Relaxed point defects in AgZnGaTe3 (Cm)

Each is one defect in a periodic cell, named by the atoms that it adds and removes. Nearby atoms may have rearranged, and its site needn't be the most stable one. Unless it was free, the lattice is the bulk crystal's, which may come from another functional.

In in place of one Ag atom (Ag7Ga8InTe24Zn8, charge +2), loosely relaxed in r2SCAN+rVV10:
48
Lattice="2.6803 8.6508 -5.662 2.6803 -8.6508 -5.662 -11.7948 0 -5.6093" pbc="T T T"
Te -5.081 -0.001 -14.491
Ga 1.342 0 -13.22
Ga -5.892 -2.241 -13.077
Ga -5.891 2.241 -13.077
Te -1.197 0.007 -12.793
Ag -1.876 -2.172 -11.265
Ag -1.878 2.184 -11.26
Ag -9.157 -4.259 -11.177
Ag -9.125 0.005 -11.228
Ag -9.154 4.271 -11.178
Te -4.58 -6.471 -10.772
Te -4.585 -2.146 -10.824
Te 2.597 0.002 -10.848
Te -4.587 2.145 -10.822
Te -4.577 6.466 -10.774
Zn -5.161 -4.288 -9.405
Zn 2.043 -2.22 -9.415
Zn -5.17 -0.002 -9.412
Zn 2.045 2.221 -9.415
Zn -5.16 4.288 -9.403
Te -0.554 -6.466 -8.873
Te -0.543 -2.148 -8.875
Te -0.542 2.148 -8.872
Te -0.556 6.464 -8.871
Te -7.765 -4.286 -8.831
Te -7.781 0.001 -8.843
Te -7.765 4.288 -8.83
Ga -1.327 -4.3 -7.471
Ga -1.33 -0.001 -7.459
Ga -1.328 4.297 -7.467
Ga -8.466 -2.132 -7.401
Ga -8.466 2.134 -7.402
Te -3.879 -4.318 -7.155
Te 3.35 -2.15 -7.179
Te -3.886 0.004 -7.156
Te 3.351 2.161 -7.179
Te -3.879 4.322 -7.151
Ag -4.556 -2.158 -5.612
Ag -4.562 2.163 -5.609
Te -0.06 -4.307 -5.173
Te -0.032 -0.001 -5.173
Te -0.058 4.308 -5.17
Zn -0.683 -2.137 -3.821
Zn -7.792 -0.004 -3.764
Zn -0.678 2.135 -3.817
Te 0.691 -2.25 -1.528
Te 0.691 2.259 -1.526
In 0.012 0.004 -0.071

In in place of one Ag atom (Ag7Ga8InTe24Zn8), relaxed in r2SCAN+rVV10:
48
Lattice="2.6803 8.6508 -5.662 2.6803 -8.6508 -5.662 -11.7948 0 -5.6093" pbc="T T T"
Te -5.025 0.153 -14.391
Ga 1.351 0.047 -13.166
Ga -5.837 -2.094 -13.061
Ga -5.829 2.282 -13.031
Te -1.201 0.014 -12.868
Ag -9.049 -4.505 -11.356
Ag -1.867 2.164 -11.285
Ag -1.898 -2.075 -11.224
Ag -9.113 -0.057 -11.228
Te -4.557 -6.47 -10.842
Te -4.595 -2.155 -10.763
Te 2.474 0.153 -10.816
Te -4.632 6.494 -10.84
Te -4.567 2.221 -10.749
Zn -5.155 -4.353 -9.401
Zn 1.997 -2.101 -9.429
Zn -5.149 0.03 -9.402
Zn 2.045 2.331 -9.389
Zn -5.202 4.359 -9.371
Te -0.536 -6.464 -8.908
Te -7.746 -4.317 -8.905
Te -7.729 0.067 -8.863
Te -0.552 2.226 -8.87
Te -0.569 -2.142 -8.842
Te -7.801 4.326 -8.809
Te -0.512 6.506 -8.843
Ga -1.331 -4.339 -7.479
Ga -8.455 -2.132 -7.54
Ga -1.312 0.05 -7.471
Ga -8.623 2.165 -7.408
Ga -1.333 4.344 -7.438
Te 3.363 -2.213 -7.17
Te 3.392 2.118 -7.175
Te -3.882 -4.294 -7.139
Te -3.866 0.012 -7.142
Te -3.889 4.426 -7.135
Ag -4.53 2.216 -5.658
Ag 2.677 4.285 -5.684
Ag -4.58 -2.138 -5.557
Te 0.014 -4.288 -5.245
Te -0.032 0.087 -5.208
Te -0.08 4.322 -5.13
In 2.252 7.072 -4.822
Zn -0.643 -2.113 -3.951
Zn -7.83 0.034 -3.809
Zn -0.573 2.17 -3.639
Te 0.782 -2.22 -1.786
Te 0.655 1.817 -1.382

In in place of one Ag atom (Ag7Ga8InTe24Zn8, charge -2), relaxed in r2SCAN+rVV10:
48
Lattice="2.6803 8.6508 -5.662 2.6803 -8.6508 -5.662 -11.7948 0 -5.6093" pbc="T T T"
Zn -2.487 0.002 -14.941
Te -5.141 0.007 -14.585
Ga -5.79 -2.109 -13.063
Ga -5.797 2.12 -13.058
Te -0.838 -0.013 -12.994
Te -8.332 -2.258 -12.585
Te -8.338 2.277 -12.576
In 4.34 0.008 -11.482
Ag -1.785 -1.932 -11.258
Ag -1.767 1.925 -11.275
Ag -9.069 -4.55 -11.227
Ag -9.08 4.57 -11.209
Te -4.514 -2.135 -10.779
Te -4.5 2.142 -10.786
Te 1.595 0.009 -10.137
Zn -5.125 -4.357 -9.476
Zn -5.114 4.359 -9.475
Zn -5.152 0.009 -9.384
Zn 2.061 -2.292 -9.132
Zn 2.06 2.307 -9.127
Te -7.744 0 -8.891
Te -7.724 -4.397 -8.844
Te -7.711 4.405 -8.839
Te -0.618 -2.276 -8.746
Te -0.622 2.277 -8.749
Ga -1.405 -4.427 -7.464
Ga -8.532 -2.185 -7.521
Ga -1.261 0.002 -7.482
Ga -8.517 2.187 -7.519
Ga -1.411 4.42 -7.465
Te -3.967 -4.463 -7.161
Te -3.969 4.46 -7.154
Te -3.846 0.007 -7.147
Ag -4.673 -2.215 -5.78
Ag 2.611 0.005 -5.656
Ag -4.654 2.221 -5.747
Te 0.005 -4.458 -5.206
Te -7.338 -2.112 -5.203
Te -7.329 2.117 -5.196
Te -0.005 4.462 -5.202
Te -0.092 0 -5.149
Zn -0.67 -2.301 -3.867
Zn -0.66 2.299 -3.861
Te -3.25 -2.367 -3.448
Te -3.238 2.335 -3.412
Ga -3.326 -0.032 -1.757
Te 0.711 -2.051 -1.644
Te 0.727 2.058 -1.642

In in place of one Ag atom (Ag7Ga8InTe24Zn8, charge -4), relaxed in r2SCAN+rVV10:
48
Lattice="2.6803 8.6508 -5.662 2.6803 -8.6508 -5.662 -11.7948 0 -5.6093" pbc="T T T"
Te -5.261 -0.211 -14.825
Ga -3.692 1.972 -13.441
Ga -5.871 -2.105 -13.165
Te -0.919 0.021 -13.045
Te -7.991 2.249 -12.658
Te -8.405 -2.201 -12.58
In 4.345 0.117 -11.478
Ag -1.811 -1.862 -11.243
Ag -1.892 1.91 -11.165
Te -4.717 -6.499 -10.857
Te -4.552 -2.047 -10.871
Te -4.674 2.153 -10.761
Te 1.543 0.043 -10.133
Zn -5.281 -4.199 -9.553
Zn -5.148 4.351 -9.469
Zn -5.176 0.043 -9.366
Zn -5.274 8.509 -9.375
Zn 2.038 -2.261 -9.153
Te -0.561 -6.279 -9.096
Te -0.587 6.27 -9.072
Te -7.796 0.017 -8.917
Te -7.769 4.375 -8.871
Te -7.802 -4.305 -8.84
Zn 2.041 2.215 -8.81
Te -0.663 -2.261 -8.726
Te -0.675 2.276 -8.688
Ga -8.585 -2.161 -7.584
Ga -8.499 2.189 -7.548
Ga -1.415 -4.426 -7.424
Ga -1.332 0.005 -7.436
Ga -1.463 4.429 -7.418
Te -3.991 -4.509 -7.245
Te -3.912 -0.037 -7.095
Te -4.022 4.512 -7.126
Ag -4.632 -2.325 -5.77
Ag -4.713 2.238 -5.762
Ag 2.577 0.208 -5.739
Ag 2.71 4.36 -5.727
Ag 2.64 -4.494 -5.603
Te -7.308 -2.174 -5.279
Te -0.008 4.467 -5.193
Te -0.076 -4.57 -5.142
Te -0.108 -0.033 -5.132
Zn -0.662 2.286 -3.87
Zn -0.664 -2.366 -3.841
Ga -3.367 0.006 -1.727
Te 0.732 2.134 -1.655
Te 0.65 -2.052 -1.606

In in place of one Ag atom (Ag7Ga8InTe24Zn8, charge -3, atomic moments summing to 0.6 μB), relaxed in r2SCAN+rVV10:
48
Lattice="2.6803 8.6508 -5.662 2.6803 -8.6508 -5.662 -11.7948 0 -5.6093" pbc="T T T"
Te -5.093 0.076 -14.556
Ga -5.736 -2.06 -13.097
Te -0.837 0.01 -12.958
Ga -5.779 2.146 -13.039
Te -8.292 -2.282 -12.626
Te -8.328 2.269 -12.551
Ag -9.05 -4.555 -11.257
In 4.309 -0.447 -11.307
Ag -1.797 1.955 -11.255
Ag -1.77 -1.917 -11.226
Ag -9.07 4.613 -11.215
Te -4.497 -2.146 -10.789
Te -4.52 2.175 -10.747
Te 1.529 0.048 -10.081
Zn -5.087 -4.407 -9.513
Zn -5.101 4.458 -9.498
Zn -5.145 -0.017 -9.388
Zn -5.1 -8.57 -9.298
Zn 2.069 -2.273 -9.151
Zn 2.099 2.347 -9.122
Te -0.543 6.345 -9.037
Te -7.691 -4.42 -8.869
Te -7.706 -0.051 -8.895
Te -7.663 4.536 -8.876
Te -0.621 -2.3 -8.719
Te -0.605 2.325 -8.737
Ga -8.43 -2.204 -7.58
Ga -8.803 2.214 -7.613
Ga -1.419 -4.476 -7.475
Ga -1.23 0.018 -7.495
Ga -1.396 4.447 -7.423
Te -3.978 -4.444 -7.163
Te -3.812 0.014 -7.162
Te -3.957 4.507 -7.17
Ag -4.741 2.243 -5.867
Ag -4.589 -2.197 -5.737
Ag 2.657 -0.043 -5.648
Te -7.402 2.113 -5.286
Te 0.002 -4.444 -5.233
Te -7.273 -2.057 -5.239
Te -0.065 0.035 -5.162
Te 0.009 4.422 -5.15
Zn -0.669 -2.277 -3.936
Zn -0.739 2.278 -3.761
Te -3.341 2.315 -3.492
Te 0.809 -2.15 -1.774
Ga -3.286 0.054 -1.678
Te 0.399 1.831 -1.45

In in place of one Ag atom (Ag7Ga8InTe24Zn8, charge -1, atomic moments summing to 0.6 μB), relaxed in r2SCAN+rVV10:
48
Lattice="2.6803 8.6508 -5.662 2.6803 -8.6508 -5.662 -11.7948 0 -5.6093" pbc="T T T"
Zn -2.564 0.004 -15.072
Te -5.196 0.004 -14.621
Ga -5.814 -2.123 -13.084
Ga -5.816 2.128 -13.082
Te -1.055 -0.004 -13
Ga 1.705 -0.002 -13.046
Te -8.369 -2.221 -12.661
Te -8.368 2.229 -12.649
In 4.422 0.007 -11.58
Ag -9.057 -4.488 -11.242
Ag -1.828 -1.98 -11.244
Ag -1.819 1.977 -11.248
Ag -9.06 4.494 -11.228
Te -4.545 -2.141 -10.793
Te -4.539 2.147 -10.796
Te 1.547 0.003 -10.301
Zn -5.116 -4.348 -9.442
Zn -5.147 0.006 -9.391
Zn -5.106 4.354 -9.447
Zn 2.048 -2.296 -9.228
Zn 2.057 2.298 -9.22
Te -0.516 -6.383 -8.956
Te -0.516 6.38 -8.962
Te -7.716 -4.384 -8.855
Te -7.732 0.001 -8.883
Te -0.617 -2.259 -8.762
Te -0.611 2.261 -8.763
Te -7.705 4.389 -8.849
Ga -8.47 -2.186 -7.503
Ga -1.293 0.002 -7.461
Ga -8.462 2.188 -7.499
Ga -1.389 -4.396 -7.438
Ga -1.385 4.395 -7.439
Te -11.018 2.102 -7.235
Te -3.942 -4.428 -7.125
Te -3.86 0.002 -7.138
Te -3.936 4.431 -7.128
Ag -4.575 -2.197 -5.664
Ag -4.567 2.203 -5.663
Ag 2.628 0 -5.639
Te 0.017 -4.415 -5.198
Te -7.273 -2.135 -5.192
Te -0.074 -0.004 -5.152
Te -7.268 2.144 -5.185
Te 0.014 4.41 -5.196
Zn -0.62 -2.264 -3.839
Zn -0.62 2.256 -3.837
Te 0.769 -2.102 -1.623

In in place of one Ag atom (Ag7Ga8InTe24Zn8, charge +1, atomic moments summing to 0.6 μB), relaxed in r2SCAN+rVV10:
48
Lattice="2.6803 8.6508 -5.662 2.6803 -8.6508 -5.662 -11.7948 0 -5.6093" pbc="T T T"
Te -5.018 0.005 -14.333
Ga 1.347 0.004 -13.173
Ga -5.872 -2.207 -13.029
Ga -5.87 2.214 -13.026
Te -1.204 0.003 -12.846
Ag -9.135 -4.312 -11.194
Ag -1.884 -2.123 -11.246
Ag -9.122 0.006 -11.219
Ag -1.892 2.128 -11.247
Ag -9.128 4.325 -11.191
Te -4.587 -6.474 -10.816
Te -4.585 -2.18 -10.766
Te 2.429 0.001 -10.769
Te -4.588 2.183 -10.761
Te -4.583 6.481 -10.819
Zn -5.146 -4.339 -9.37
Zn 2.033 -2.229 -9.384
Zn -5.165 -0.002 -9.408
Zn 2.034 2.231 -9.381
Zn -5.139 4.348 -9.372
Te -0.542 -6.486 -8.879
Te -0.552 -2.169 -8.854
Te -0.553 2.169 -8.858
Te -0.545 6.488 -8.875
Te -7.747 -4.343 -8.84
Te -7.76 0.002 -8.849
Te -7.74 4.352 -8.838
Ga -1.331 -4.331 -7.475
Ga -8.479 -2.168 -7.46
Ga -1.316 0.001 -7.465
Ga -8.475 2.173 -7.461
Ga -1.326 4.329 -7.471
Te 3.361 -2.157 -7.152
Te -3.872 0.004 -7.155
Te 3.362 2.167 -7.15
Te -3.879 -4.353 -7.115
Te -3.875 4.355 -7.115
Ag -4.552 -2.155 -5.615
Ag -4.56 2.162 -5.615
Te -0.048 -4.335 -5.191
Te -0.035 0.002 -5.186
Te -0.041 4.336 -5.187
Zn -0.675 -2.162 -3.864
Zn -0.666 2.164 -3.855
Zn -7.809 0.002 -3.797
Te 0.723 -2.283 -1.637
Te 0.728 2.287 -1.628
In -0.02 -0.001 -0.03
